Relaxed structures: I4/mcm TlSe(110) on I4/mcm TlInSe2(110)

1 cell of TlSe(110) on 1 of TlInSe2(110), with [1-1-1] along [1-1-1]; the film is strained by +0.3% and −2.5% in the plane and +1.2% along its normal. The learned potential PET-MAD placed the film on the substrate, for up to three pairs of terminations. DFT then relaxed up to 6 Å on each side of the interface, with the rest of the substrate held and the rest of the film rigid, and the same atoms of each slab alone.

The interface (8 In, 32 Se and 24 Tl atoms), relaxed in r2SCAN+rVV10:
64
Lattice="6.6595 0 0 -3.1199 5.8835 0 0 0 60.48" pbc="T T F"
Tl 2.641 4.356 7.627
Se 4.222 1.463 8.138
In 3.251 0.064 10.108
In -1.492 2.87 10.112
Se -2.399 5.348 10.134
Se 1.039 3.466 10.15
Se 4.211 1.464 12.108
Tl 0.885 1.471 13.004
Tl 2.655 4.413 13.004
Se -0.675 4.413 13.875
In 3.33 0 15.857
Se 5.913 0.449 15.857
Se 2.517 2.492 15.857
In -1.56 2.942 15.857
Se -0.675 4.413 17.838
Tl 0.885 1.471 18.71
Tl 2.655 4.413 18.71
Se 4.215 1.471 19.582
In 3.33 0 21.563
In -1.56 2.942 21.563
Se 1.023 3.391 21.563
Se -2.373 5.434 21.563
Se 4.215 1.471 23.545
Tl 0.885 1.471 24.417
Tl 2.655 4.413 24.417
Se -0.677 4.408 25.295
Se 5.909 0.443 27.276
Se 2.515 2.485 27.276
In 5.097 2.935 27.269
In 0.207 5.877 27.273
Se -0.68 4.404 29.255
Tl 0.874 1.461 30.126
Tl 2.651 4.399 30.126
Se 4.207 1.459 30.931
Tl 5.089 2.928 32.999
Se 1.086 3.333 32.999
Se -2.456 5.465 32.998
Tl 0.2 5.87 32.993
Se 4.203 1.455 35.068
Tl 0.869 1.448 35.855
Tl 2.639 4.39 35.856
Se -0.687 4.397 36.645
Se 5.953 0.398 38.722
Se 2.453 2.513 38.723
Tl 5.096 2.933 38.722
Tl 0.19 5.861 38.721
Se -0.686 4.397 40.799
Tl 0.873 1.455 41.6
Tl 2.644 4.396 41.6
Se 4.203 1.455 42.4
Tl 5.079 2.919 44.476
Se 1.063 3.34 44.477
Se -2.437 5.454 44.478
Tl 0.207 5.875 44.477
Se 4.203 1.456 46.554
Tl 0.874 1.454 47.355
Tl 2.643 4.397 47.355
Se -0.69 4.395 48.214
Se 6.019 0.523 50.23
Se 2.375 2.384 50.235
Tl 4.933 3.035 50.293
Tl 0.34 5.753 50.3
Se -0.695 4.392 52.346
Tl 0.861 1.453 52.813

The strained slab of I4/mcm TlSe(110) alone (16 Se and 16 Tl atoms), relaxed in r2SCAN+rVV10:
32
Lattice="6.6595 0 0 -3.1199 5.8835 0 0 0 35.84" pbc="T T F"
Tl 2.634 4.362 6.753
Se 4.208 1.449 7.213
Tl 3.184 0.087 9.263
Tl -1.444 2.816 9.267
Se 1.129 3.448 9.303
Se -2.508 5.337 9.289
Se 4.199 1.451 11.35
Tl 2.646 4.399 12.143
Tl 0.873 1.457 12.222
Se -0.686 4.398 12.971
Se 5.953 0.399 15.048
Se 2.453 2.514 15.049
Tl 5.097 2.935 15.048
Tl 0.19 5.862 15.047
Se -0.686 4.399 17.125
Tl 0.874 1.456 17.925
Tl 2.644 4.397 17.925
Se 4.203 1.456 18.726
Tl 5.08 2.92 20.802
Se 1.063 3.341 20.803
Se -2.436 5.456 20.804
Tl 0.207 5.876 20.803
Se 4.204 1.457 22.88
Tl 0.874 1.456 23.68
Tl 2.643 4.398 23.68
Se -0.69 4.396 24.54
Se 6.019 0.524 26.556
Se 2.376 2.385 26.561
Tl 4.934 3.036 26.619
Tl 0.341 5.754 26.626
Se -0.695 4.393 28.672
Tl 0.861 1.454 29.139
